Relaxed structures from a DFT study of the gas-phase reaction Hf(N(CH3)2)4 + cyclo[NHSiH2NHSiH2] → Hf(cyclo[NSiH2NHSiH2])(N(CH3)2)3 + HN(CH3)2; second reactant: a molecular model of a silazane ring of two Si, surface modeled: silicon nitride

They can include metastable forms and fragments. Learned potentials proposed many of the starting structures.

The products' complex (8 C, 30 H, 1 Hf, 6 N and 2 Si atoms, singlet), relaxed in ωB97X-D3(BJ):
47
pbc="F F F"
Hf -0.085 0.133 -0.08
C -1.185 1.665 2.538
H -1.758 0.74 2.688
H -0.88 2.041 3.535
H -1.855 2.422 2.088
N -0.024 1.405 1.702
C 0.735 2.633 1.479
H 1.042 3.091 2.438
H 0.154 3.379 0.908
H 1.657 2.413 0.918
C -1.18 1.916 -2.42
H -1.38 3 -2.304
H -1.035 1.727 -3.504
H -2.095 1.378 -2.119
N -0.045 1.481 -1.637
C 1.182 2.152 -2.019
H 2.032 1.774 -1.427
H 1.427 1.994 -3.089
H 1.125 3.247 -1.856
C 1.742 -1.383 -2.297
H 2.069 -2.245 -2.904
H 2.533 -1.119 -1.584
H 1.571 -0.525 -2.961
N 0.496 -1.67 -1.568
C -0.601 -2.019 -2.482
H -1.487 -2.3 -1.899
H -0.324 -2.843 -3.162
H -0.852 -1.134 -3.086
C -1.8 -2.135 1.045
H -0.763 -2.482 1.192
H -2.255 -2.064 2.051
H -2.347 -2.923 0.488
N -1.819 -0.862 0.351
C -3.149 -0.318 0.197
H -3.111 0.687 -0.258
H -3.667 -0.209 1.171
H -3.793 -0.949 -0.449
N 1.622 -0.457 0.843
H 0.674 -2.451 -0.941
Si 1.28 -0.058 2.555
H 0.044 -0.606 3.196
H 1.879 1.085 3.303
N 2.47 -1.398 2.904
H 2.819 -1.78 3.763
Si 2.687 -1.739 1.263
H 2.189 -3.069 0.746
H 4.064 -1.628 0.687

The reactants' complex (8 C, 30 H, 1 Hf, 6 N and 2 Si atoms, singlet), relaxed in ωB97X-D3(BJ):
47
pbc="F F F"
Hf -0.144 -0.019 -0.231
C -0.572 1.354 2.701
H -0.921 0.332 2.903
H -0.043 1.726 3.6
H -1.471 1.978 2.559
N 0.29 1.404 1.52
C 0.621 2.799 1.231
H 1.187 3.25 2.068
H -0.285 3.401 1.069
H 1.237 2.863 0.323
C -0.455 1.735 -2.821
H -1.328 1.66 -3.501
H -0.018 2.744 -2.964
H 0.294 0.998 -3.144
N -0.828 1.505 -1.438
C -1.807 2.473 -0.992
H -2.063 2.318 0.07
H -1.44 3.515 -1.092
H -2.751 2.403 -1.569
C 2.363 -1.282 -1.882
H 2.638 -2.355 -1.891
H 2.995 -0.784 -1.134
H 2.621 -0.871 -2.879
N 0.964 -1.094 -1.576
C 0.105 -1.81 -2.505
H -0.961 -1.625 -2.28
H 0.267 -2.906 -2.461
H 0.272 -1.489 -3.552
C -3.221 -0.639 0.219
H -3.284 0.448 0.071
H -3.798 -1.117 -0.599
H -3.746 -0.877 1.167
N -1.845 -1.082 0.24
C -1.742 -2.517 0.423
H -0.692 -2.847 0.351
H -2.311 -3.072 -0.35
H -2.13 -2.843 1.41
N 3.288 -0.833 1.701
H 4.28 -0.711 1.602
Si 1.96 0.391 1.647
H 2.054 0.761 0.165
H 2.489 1.378 2.637
N 0.916 -1.093 1.662
H 0.134 -1.206 2.289
Si 2.281 -2.196 1.716
H 2.347 -3.135 0.565
H 2.255 -3.031 2.952
